Relaxed structures from a DFT study of these cases:
- the etch reaction HfF4(s) + HNMe2(g) → HfF3(NMe2)(g) + HF(g) of bulk HfF4 (C2/c)
- the reaction Hf* + F* + Ga(NMe2)3(g) → Hf(NMe2)* + GaF(NMe2)2(g) at a top Hf atom (originally bonded to 6 F) on HfF4(100)
- the reaction Hf* + 4 F* + Ga(NMe2)3(g) → Hf vacancy + HfF3(NMe2)(g) + GaF(NMe2)2(g) at a top Hf atom (originally bonded to 6 F) on HfF4(100)
- a top Hf atom (originally bonded to 6 F) carrying 1 NMe2 (the surface has 1 F fewer) on HfF4(100)
- the reaction Hf* + F* + HNMe2(g) → Hf(NMe2)* + HF(g) at a top Hf atom (originally bonded to 6 F) on HfF4(100)
- the reaction Hf* + 4 F* + HNMe2(g) → Hf vacancy + HfF3(NMe2)(g) + HF(g) at a top Hf atom (originally bonded to 6 F) on HfF4(100)
- the reaction Hf* + 4 F* → Hf vacancy + HfF4(g) at a top Hf atom (originally bonded to 6 F) on HfF4(100)
- the reaction Hf(NMe2)* + 3 F* → Hf vacancy + HfF3(NMe2)(g) at a top Hf atom (originally bonded to 6 F) on HfF4(100)

They can include metastable forms and reference structures, such as a clean host or a free molecule. Learned potentials proposed many of the starting structures, and made any amorphous part.

A slab (C2F127H6Hf32N), relaxed in r2SCAN+rVV10 with the first 54 atoms held:
168
Lattice="12.5099 0 0 -3.1301 12.1119 0 0 0 32.5" pbc="T T F"
F 6.862 3.337 6
F -0.847 4.198 6.009
F -0.958 9.393 6
F 3.844 10.254 6.009
F 12.185 1.041 6.611
F 3.534 3.062 6.595
F 4.365 7.097 6.611
F 8.224 9.118 6.595
F 9.27 5.714 6.898
F 1.45 11.769 6.898
F 7.005 0.626 7.086
F -0.815 6.682 7.086
F 9.272 3.13 7.294
F 1.452 9.186 7.294
Hf 7.364 2.529 7.61
Hf 10.753 4.718 7.566
Hf -0.456 8.585 7.61
Hf 2.933 10.774 7.566
F 1.586 2.205 8.095
F 6.276 8.261 8.095
F 4.196 5.037 8.199
F 8.885 11.093 8.199
F 5.468 2.561 8.308
F 10.158 8.617 8.308
F 11.482 2.902 8.389
F 3.661 8.958 8.389
Hf -0.117 1.059 8.47
Hf 3.429 3.119 8.461
Hf 4.573 7.115 8.47
Hf 8.118 9.175 8.461
F 7.421 4.031 8.985
F -0.319 5.206 9.028
F -0.399 10.087 8.985
F 4.371 11.262 9.028
F 1.973 4.347 9.243
F 6.662 10.404 9.243
F 10.512 0.708 9.254
F 3.602 1.217 9.28
F 8.157 1.512 9.276
F 6.129 6.044 9.302
F 2.691 6.764 9.254
F 8.292 7.274 9.28
F 0.337 7.568 9.277
F -1.691 12.1 9.302
F 9.638 5.04 9.384
F 1.818 11.096 9.384
F 0.243 1.979 10.409
F 4.248 3.604 10.396
Hf 7.881 5.522 10.368
Hf 1.084 5.927 10.354
F 4.932 8.034 10.41
F 8.938 9.661 10.396
Hf 0.06 11.578 10.368
Hf 5.774 11.983 10.354
F 7.153 0.317 11.407
F 6.285 4.601 11.414
F 2.777 5.398 11.418
F -0.664 6.362 11.411
F -1.534 10.656 11.411
F 7.469 11.458 11.415
F 4.665 0.394 11.499
F 2.289 0.924 11.52
F 9.432 1.51 11.523
F 8.659 3.91 11.46
F 0.611 4.202 11.453
F 9.353 6.447 11.503
F 6.979 6.98 11.519
F 1.621 7.567 11.518
F 0.84 9.971 11.466
F 5.3 10.261 11.456
F 0.005 0.39 12.345
Hf 0.915 2.272 12.335
Hf 4.385 4.428 12.313
F 4.689 6.447 12.343
Hf 5.606 8.326 12.334
Hf 9.077 10.484 12.309
F 2.785 3.083 12.37
F 7.474 9.141 12.365
F 5.17 2.572 12.74
F 11.424 2.57 12.711
F 3.606 8.633 12.711
F 9.859 8.629 12.729
Hf 5.961 0.71 13.108
F 7.553 2.067 13.12
Hf 9.43 2.873 13.127
F 10.342 4.752 13.061
Hf 10.651 6.768 13.111
F -0.266 8.121 13.087
Hf 1.611 8.922 13.125
F 2.509 10.812 13.072
F 0.894 3.615 13.936
F 5.694 4.767 13.925
F -0.221 5.782 13.944
F 5.597 9.66 13.943
F -2.116 10.817 13.922
F 4.49 11.826 13.904
F 4.004 0.519 13.974
F 9.748 0.989 14.025
F 1.602 1.221 14.039
F 8.093 4.201 14.004
F 3.177 4.909 13.978
F 8.723 6.58 13.997
F 1.915 7.04 14.03
F 6.295 7.268 14.03
F 0.264 10.228 14.03
F 7.874 10.969 13.972
F 6.061 1.393 15.048
F 10.184 3.213 15.048
F -1.738 7.524 15.035
F 2.37 9.269 15.034
Hf 1.433 5.264 15.079
Hf 7.153 5.689 15.095
Hf 6.123 11.329 15.062
Hf -0.661 11.745 15.086
F 8.303 0.782 16.125
F 2.314 3.658 16.057
F 6.76 3.876 16.148
F 0.486 6.836 16.149
F 7.031 9.76 16.065
F -0.168 4.433 16.166
F 8.886 5.209 16.221
F 5.439 5.981 16.218
F -1.071 9.992 16.21
F 4.533 10.497 16.15
F 1.106 11.276 16.186
F -2.444 12.066 16.157
F 10.573 0.045 16.449
F 2.824 1.16 16.423
F 7.549 7.263 16.368
F 2.742 6.053 16.469
Hf 6.877 1.999 16.978
Hf 10.457 4.117 16.981
Hf -0.937 8.071 16.968
F 3.683 8.335 17.048
Hf 2.658 10.16 16.965
F 11.518 2.293 17.136
F 4.869 2.432 17.08
F 9.576 8.496 17.109
F 0.978 8.959 17.243
F 8.803 2.886 17.266
F 10.874 6.135 17.328
F 6.209 0.058 17.376
Hf 12.015 0.459 17.824
Hf 2.912 2.682 17.876
Hf 4.192 6.531 17.878
Hf 7.603 8.742 17.869
F 8.772 10.583 18.148
F 4 4.501 18.173
F 6.003 7.35 18.308
F 1.266 1.242 18.363
F 1.519 3.816 18.547
F 6.272 9.934 18.549
F 6.851 2.214 18.84
H 1.851 6.272 18.821
F -0.902 8.192 18.844
F 2.739 10.034 18.841
F 10.559 4.05 18.851
F 11.119 0.755 19.444
F 3.625 1.94 19.451
F 8.33 8.048 19.462
N 3.636 7.05 19.681
C 2.208 6.754 19.75
H 1.619 7.667 19.884
H 1.978 6.039 20.547
H 5.219 7.931 20.714
C 4.16 7.716 20.853
H 3.632 8.66 21.02
H 4.041 7.088 21.743

A slab (C2F127H6Hf32N), relaxed in r2SCAN+rVV10 with the first 54 atoms held:
168
Lattice="12.5099 0 0 -3.1301 12.1119 0 0 0 32.5" pbc="T T F"
F 6.862 3.337 6
F -0.847 4.198 6.009
F -0.958 9.393 6
F 3.844 10.254 6.009
F 12.185 1.041 6.611
F 3.534 3.062 6.595
F 4.365 7.097 6.611
F 8.224 9.118 6.595
F 9.27 5.714 6.898
F 1.45 11.769 6.898
F 7.005 0.626 7.086
F -0.815 6.682 7.086
F 9.272 3.13 7.294
F 1.452 9.186 7.294
Hf 7.364 2.529 7.61
Hf 10.753 4.718 7.566
Hf -0.456 8.585 7.61
Hf 2.933 10.774 7.566
F 1.586 2.205 8.095
F 6.276 8.261 8.095
F 4.196 5.037 8.199
F 8.885 11.093 8.199
F 5.468 2.561 8.308
F 10.158 8.617 8.308
F 11.482 2.902 8.389
F 3.661 8.958 8.389
Hf -0.117 1.059 8.47
Hf 3.429 3.119 8.461
Hf 4.573 7.115 8.47
Hf 8.118 9.175 8.461
F 7.421 4.031 8.985
F -0.319 5.206 9.028
F -0.399 10.087 8.985
F 4.371 11.262 9.028
F 1.973 4.347 9.243
F 6.662 10.404 9.243
F 10.512 0.708 9.254
F 3.602 1.217 9.28
F 8.157 1.512 9.276
F 6.129 6.044 9.302
F 2.691 6.764 9.254
F 8.292 7.274 9.28
F 0.337 7.568 9.277
F -1.691 12.1 9.302
F 9.638 5.04 9.384
F 1.818 11.096 9.384
F 0.243 1.979 10.409
F 4.248 3.604 10.396
Hf 7.881 5.522 10.368
Hf 1.084 5.927 10.354
F 4.932 8.034 10.41
F 8.938 9.661 10.396
Hf 0.06 11.578 10.368
Hf 5.774 11.983 10.354
F 7.152 0.313 11.403
F 6.282 4.602 11.409
F 2.776 5.399 11.419
F -0.663 6.362 11.412
F -1.534 10.656 11.41
F 7.47 11.457 11.414
F 4.666 0.39 11.5
F 2.29 0.925 11.521
F 9.435 1.508 11.525
F 8.656 3.911 11.462
F 0.609 4.203 11.453
F 9.352 6.451 11.501
F 6.978 6.98 11.517
F 1.62 7.568 11.521
F 0.842 9.975 11.476
F 5.3 10.261 11.457
F 0.005 0.391 12.342
Hf 0.914 2.275 12.334
Hf 4.385 4.427 12.313
F 4.688 6.447 12.345
Hf 5.606 8.326 12.333
Hf 9.077 10.485 12.308
F 2.783 3.085 12.373
F 7.474 9.142 12.365
F 5.167 2.568 12.737
F 11.426 2.57 12.713
F 3.605 8.633 12.713
F 9.858 8.631 12.728
Hf 5.965 0.708 13.105
F 7.553 2.068 13.107
Hf 9.432 2.872 13.128
F 10.341 4.753 13.05
Hf 10.649 6.769 13.109
F -0.265 8.121 13.09
Hf 1.612 8.922 13.135
F 2.509 10.811 13.09
F 0.894 3.623 13.938
F 5.703 4.758 13.912
F 5.597 9.654 13.945
F -2.113 10.822 13.918
F 4.501 11.824 13.898
F 4.004 0.522 13.974
F 9.746 0.997 14.039
F 1.597 1.227 14.037
F 8.097 4.19 14.016
F 3.179 4.912 13.985
F -0.231 5.782 13.957
F 8.724 6.574 13.998
F 1.913 7.037 14.031
F 6.303 7.267 14.023
F 0.27 10.223 14.048
F 7.871 10.973 13.971
F 6.083 1.385 15.038
F 10.199 3.229 15.043
F -1.745 7.535 15.029
Hf 1.429 5.27 15.087
Hf 7.147 5.686 15.094
F 2.379 9.253 15.054
Hf 6.122 11.321 15.068
Hf -0.664 11.753 15.085
F 8.309 0.763 16.137
F 2.312 3.672 16.065
F 0.478 6.845 16.148
F 7.031 9.752 16.064
F 6.747 3.874 16.154
F -0.158 4.436 16.187
F 8.876 5.209 16.226
F 5.419 5.978 16.17
F -1.084 10.008 16.21
F 4.523 10.471 16.152
F 1.107 11.298 16.19
F -2.448 12.072 16.158
F 2.803 1.167 16.419
F 7.524 7.25 16.387
F 10.578 0.038 16.452
F 2.742 6.078 16.478
Hf 6.889 1.998 16.973
F 4.874 2.349 17.044
Hf 10.455 4.126 16.979
Hf -0.954 8.083 16.958
Hf 2.641 10.181 16.979
F 11.501 2.296 17.135
F 9.554 8.505 17.085
F 3.638 8.341 17.191
F 0.954 8.979 17.228
F 8.808 2.883 17.253
F 10.865 6.144 17.322
F 6.23 0.06 17.382
Hf 12.018 0.467 17.824
Hf 2.955 2.699 17.87
Hf 4.185 6.508 17.874
Hf 7.592 8.738 17.878
F 4.173 4.454 18.054
F 8.765 10.59 18.155
F 1.249 1.32 18.35
F 5.99 7.334 18.347
F 6.256 9.933 18.537
F 1.669 3.915 18.598
F 6.841 2.249 18.831
F 10.549 4.057 18.849
F -0.942 8.227 18.832
F 2.655 10.099 18.856
H 1.544 7.638 19.171
F 11.122 0.762 19.444
F 3.656 1.946 19.447
F 8.344 8.046 19.459
N 3.33 6.636 19.636
C 2.016 7.129 20.011
H 1.37 6.301 20.325
H 5.014 5.614 20.413
C 4.016 5.948 20.722
H 2.091 7.853 20.828
H 3.454 5.064 21.044
H 4.152 6.616 21.578

A slab (C2F127H6Hf32N), relaxed in r2SCAN+rVV10 with the first 54 atoms held:
168
Lattice="12.5099 0 0 -3.1301 12.1119 0 0 0 32.5" pbc="T T F"
F 6.862 3.337 6
F -0.847 4.198 6.009
F -0.958 9.393 6
F 3.844 10.254 6.009
F 12.185 1.041 6.611
F 3.534 3.062 6.595
F 4.365 7.097 6.611
F 8.224 9.118 6.595
F 9.27 5.714 6.898
F 1.45 11.769 6.898
F 7.005 0.626 7.086
F -0.815 6.682 7.086
F 9.272 3.13 7.294
F 1.452 9.186 7.294
Hf 7.364 2.529 7.61
Hf 10.753 4.718 7.566
Hf -0.456 8.585 7.61
Hf 2.933 10.774 7.566
F 1.586 2.205 8.095
F 6.276 8.261 8.095
F 4.196 5.037 8.199
F 8.885 11.093 8.199
F 5.468 2.561 8.308
F 10.158 8.617 8.308
F 11.482 2.902 8.389
F 3.661 8.958 8.389
Hf -0.117 1.059 8.47
Hf 3.429 3.119 8.461
Hf 4.573 7.115 8.47
Hf 8.118 9.175 8.461
F 7.421 4.031 8.985
F -0.319 5.206 9.028
F -0.399 10.087 8.985
F 4.371 11.262 9.028
F 1.973 4.347 9.243
F 6.662 10.404 9.243
F 10.512 0.708 9.254
F 3.602 1.217 9.28
F 8.157 1.512 9.276
F 6.129 6.044 9.302
F 2.691 6.764 9.254
F 8.292 7.274 9.28
F 0.337 7.568 9.277
F -1.691 12.1 9.302
F 9.638 5.04 9.384
F 1.818 11.096 9.384
F 0.243 1.979 10.409
F 4.248 3.604 10.396
Hf 7.881 5.522 10.368
Hf 1.084 5.927 10.354
F 4.932 8.034 10.41
F 8.938 9.661 10.396
Hf 0.06 11.578 10.368
Hf 5.774 11.983 10.354
F 7.154 0.319 11.407
F 6.285 4.601 11.415
F 2.777 5.398 11.417
F -0.664 6.36 11.41
F -1.534 10.656 11.411
F 7.469 11.458 11.415
F 4.666 0.395 11.498
F 2.289 0.923 11.521
F 9.431 1.51 11.524
F 8.659 3.909 11.458
F 0.611 4.202 11.452
F 9.352 6.447 11.504
F 6.978 6.98 11.519
F 1.622 7.567 11.517
F 0.84 9.973 11.468
F 5.299 10.262 11.456
F 0.005 0.389 12.345
Hf 0.915 2.272 12.335
Hf 4.385 4.428 12.313
F 4.688 6.447 12.343
Hf 5.605 8.326 12.334
Hf 9.077 10.484 12.309
F 2.785 3.082 12.369
F 7.473 9.141 12.365
F 5.17 2.572 12.742
F 11.424 2.57 12.711
F 3.606 8.633 12.711
F 9.858 8.629 12.729
Hf 5.961 0.709 13.108
F 7.552 2.068 13.125
Hf 9.43 2.874 13.126
F 10.344 4.752 13.059
Hf 10.652 6.769 13.111
F -0.266 8.121 13.081
Hf 1.611 8.922 13.127
F 2.508 10.812 13.073
F 0.892 3.616 13.934
F 5.691 4.769 13.927
F -0.223 5.785 13.948
F 5.597 9.659 13.944
F -2.114 10.817 13.922
F 4.491 11.825 13.902
F 4.001 0.516 13.97
F 9.749 0.99 14.025
F 1.601 1.223 14.039
F 8.093 4.207 13.996
F 3.175 4.908 13.977
F 8.728 6.583 14.001
F 1.912 7.041 14.031
F 6.296 7.267 14.029
F 0.265 10.222 14.038
F 7.874 10.97 13.972
F 6.058 1.384 15.048
F 10.178 3.215 15.048
F -1.731 7.532 15.034
F 2.375 9.268 15.036
Hf 1.432 5.263 15.08
Hf 7.155 5.69 15.093
Hf 6.123 11.329 15.061
Hf -0.661 11.745 15.088
F 8.302 0.782 16.123
F 2.307 3.656 16.058
F 6.761 3.869 16.138
F 7.032 9.761 16.065
F -0.17 4.431 16.166
F 8.88 5.206 16.223
F 5.444 5.977 16.225
F 0.489 6.832 16.158
F -1.072 9.998 16.218
F 4.534 10.496 16.151
F 1.109 11.28 16.186
F -2.447 12.07 16.154
F 10.571 0.046 16.45
F 2.822 1.159 16.424
F 7.552 7.266 16.363
F 2.753 6.052 16.457
Hf 6.876 1.999 16.978
Hf 10.454 4.118 16.982
Hf -0.935 8.072 16.967
Hf 2.657 10.163 16.966
F 11.515 2.294 17.136
F 4.868 2.428 17.074
F 3.676 8.334 17.059
F 9.578 8.496 17.112
F 0.977 8.963 17.24
F 8.802 2.885 17.269
F 10.87 6.135 17.321
F 6.211 0.058 17.381
Hf 12.014 0.46 17.824
Hf 2.915 2.685 17.876
Hf 4.196 6.53 17.876
Hf 7.603 8.742 17.869
F 8.773 10.585 18.147
F 4.009 4.498 18.164
F 6.01 7.348 18.306
F 1.262 1.251 18.362
F 6.272 9.935 18.547
F 1.532 3.825 18.555
F 6.847 2.22 18.839
H 1.863 6.379 18.76
F -0.896 8.182 18.845
F 2.734 10.034 18.843
F 10.559 4.054 18.852
F 11.114 0.755 19.441
F 3.632 1.937 19.448
F 8.332 8.053 19.464
C 2.223 6.791 19.723
N 3.663 7.028 19.691
H 1.67 7.721 19.89
H 1.945 6.043 20.472
H 5.267 7.793 20.777
C 4.196 7.63 20.891
H 3.715 8.596 21.078
H 4.028 6.984 21.759

A slab (C2F127H6Hf32N), relaxed in r2SCAN+rVV10 with the first 54 atoms held:
168
Lattice="12.5099 0 0 -3.1301 12.1119 0 0 0 32.5" pbc="T T F"
F 6.862 3.337 6
F -0.847 4.198 6.009
F -0.958 9.393 6
F 3.844 10.254 6.009
F 12.185 1.041 6.611
F 3.534 3.062 6.595
F 4.365 7.097 6.611
F 8.224 9.118 6.595
F 9.27 5.714 6.898
F 1.45 11.769 6.898
F 7.005 0.626 7.086
F -0.815 6.682 7.086
F 9.272 3.13 7.294
F 1.452 9.186 7.294
Hf 7.364 2.529 7.61
Hf 10.753 4.718 7.566
Hf -0.456 8.585 7.61
Hf 2.933 10.774 7.566
F 1.586 2.205 8.095
F 6.276 8.261 8.095
F 4.196 5.037 8.199
F 8.885 11.093 8.199
F 5.468 2.561 8.308
F 10.158 8.617 8.308
F 11.482 2.902 8.389
F 3.661 8.958 8.389
Hf -0.117 1.059 8.47
Hf 3.429 3.119 8.461
Hf 4.573 7.115 8.47
Hf 8.118 9.175 8.461
F 7.421 4.031 8.985
F -0.319 5.206 9.028
F -0.399 10.087 8.985
F 4.371 11.262 9.028
F 1.973 4.347 9.243
F 6.662 10.404 9.243
F 10.512 0.708 9.254
F 3.602 1.217 9.28
F 8.157 1.512 9.276
F 6.129 6.044 9.302
F 2.691 6.764 9.254
F 8.292 7.274 9.28
F 0.337 7.568 9.277
F -1.691 12.1 9.302
F 9.638 5.04 9.384
F 1.818 11.096 9.384
F 0.243 1.979 10.409
F 4.248 3.604 10.396
Hf 7.881 5.522 10.368
Hf 1.084 5.927 10.354
F 4.932 8.034 10.41
F 8.938 9.661 10.396
Hf 0.06 11.578 10.368
Hf 5.774 11.983 10.354
F 7.151 0.311 11.405
F 0.613 4.199 11.445
F 6.284 4.605 11.399
F 2.781 5.404 11.417
F -0.658 6.361 11.425
F -1.536 10.65 11.416
F 7.468 11.461 11.425
F 4.658 0.395 11.498
F 2.284 0.913 11.533
F 9.436 1.518 11.508
F 8.658 3.913 11.465
F 9.351 6.439 11.523
F 6.977 6.989 11.496
F 1.625 7.568 11.514
F 0.841 9.966 11.453
F 5.301 10.264 11.467
Hf 0.916 2.273 12.342
Hf 4.385 4.428 12.304
Hf 5.609 8.326 12.332
Hf 9.08 10.48 12.313
F 0.003 0.386 12.356
F 2.786 3.078 12.36
F 4.694 6.451 12.362
F 7.474 9.148 12.353
F 5.169 2.569 12.714
F 11.425 2.563 12.709
F 3.612 8.643 12.72
F 9.854 8.623 12.752
Hf 5.95 0.716 13.104
F 7.556 2.058 13.1
Hf 9.433 2.872 13.117
F 10.357 4.744 13.065
Hf 10.663 6.761 13.132
F -0.265 8.124 13.098
Hf 1.609 8.922 13.12
F 2.5 10.817 13.067
F 0.9 3.633 13.919
F 5.726 4.739 13.884
F -2.134 10.819 13.939
F 4.472 11.814 13.901
F 4 0.538 13.992
F 9.737 0.975 13.992
F 8.101 4.171 14.025
F 3.203 4.887 13.979
F -0.217 5.801 13.989
F 8.758 6.558 14.034
F 1.932 7.031 14.021
F 6.383 7.276 13.98
F 5.615 9.645 13.97
F 0.248 10.259 13.986
F 7.863 10.938 14
F 1.58 1.216 14.069
F 6.069 1.426 15.028
F 10.203 3.192 15.041
F 2.312 9.271 15.031
Hf 6.099 11.349 15.04
Hf 1.481 5.261 15.109
Hf 7.134 5.666 15.085
F -1.716 7.536 15.067
Hf -0.661 11.737 15.097
F 2.282 3.595 16.034
F 5.391 6.122 16.006
F 8.288 0.778 16.114
F 6.71 3.912 16.179
F -0.166 4.457 16.164
F 8.884 5.204 16.215
F 0.559 6.852 16.191
F 6.978 9.841 16.201
F -1.057 9.942 16.177
F 4.534 10.473 16.157
F 1.091 11.255 16.186
F -2.459 11.963 16.227
F 10.582 0.109 16.379
F 7.564 7.228 16.424
F 2.781 1.129 16.464
F 2.812 5.972 16.475
Hf 6.86 2.008 16.982
Hf 10.455 4.128 16.961
Hf -0.876 8.056 16.976
F 3.512 8.271 17.035
Hf 2.66 10.13 16.977
F 11.558 2.313 17.125
F 4.861 2.397 17.098
F 9.595 8.507 17.138
F 8.8 2.887 17.228
F 6.206 0.055 17.326
F 10.878 6.143 17.322
F 0.951 8.999 17.34
Hf 11.975 0.494 17.813
Hf 7.677 8.694 17.793
Hf 2.888 2.692 17.892
Hf 4.347 6.516 17.925
F 3.903 4.461 18.142
F 5.742 8.409 18.084
F 8.452 10.59 18.216
F 1.215 1.167 18.423
F 1.415 3.737 18.528
F 6.101 5.973 18.512
F 6.897 2.13 18.848
F 10.546 4.041 18.829
H 1.66 6.648 18.791
F -0.971 8.194 18.852
F 2.846 10.083 18.851
F 10.977 0.769 19.38
F 3.575 1.901 19.458
F 8.097 8.141 19.533
C 2.097 6.974 19.744
N 3.552 6.964 19.673
H 1.713 7.975 19.967
H 1.737 6.274 20.505
H 5.273 7.284 20.821
C 4.188 7.336 20.92
H 3.909 8.358 21.204
H 3.885 6.662 21.73

A molecule (C2F3H6HfN), relaxed in r2SCAN+rVV10:
13
C2F3H6HfN
Hf -0.761 1.186 1.172
F -1.313 2.689 0.14
F -2.335 0.344 1.836
F 0.47 1.642 2.541
N 0.139 -0.098 -0.055
C 1.483 -0.64 -0.012
C -0.642 -0.592 -1.177
H 2.036 -0.4 -0.929
H 1.467 -1.732 0.093
H 2.036 -0.226 0.833
H -0.186 -0.315 -2.135
H -1.655 -0.174 -1.164
H -0.741 -1.684 -1.144
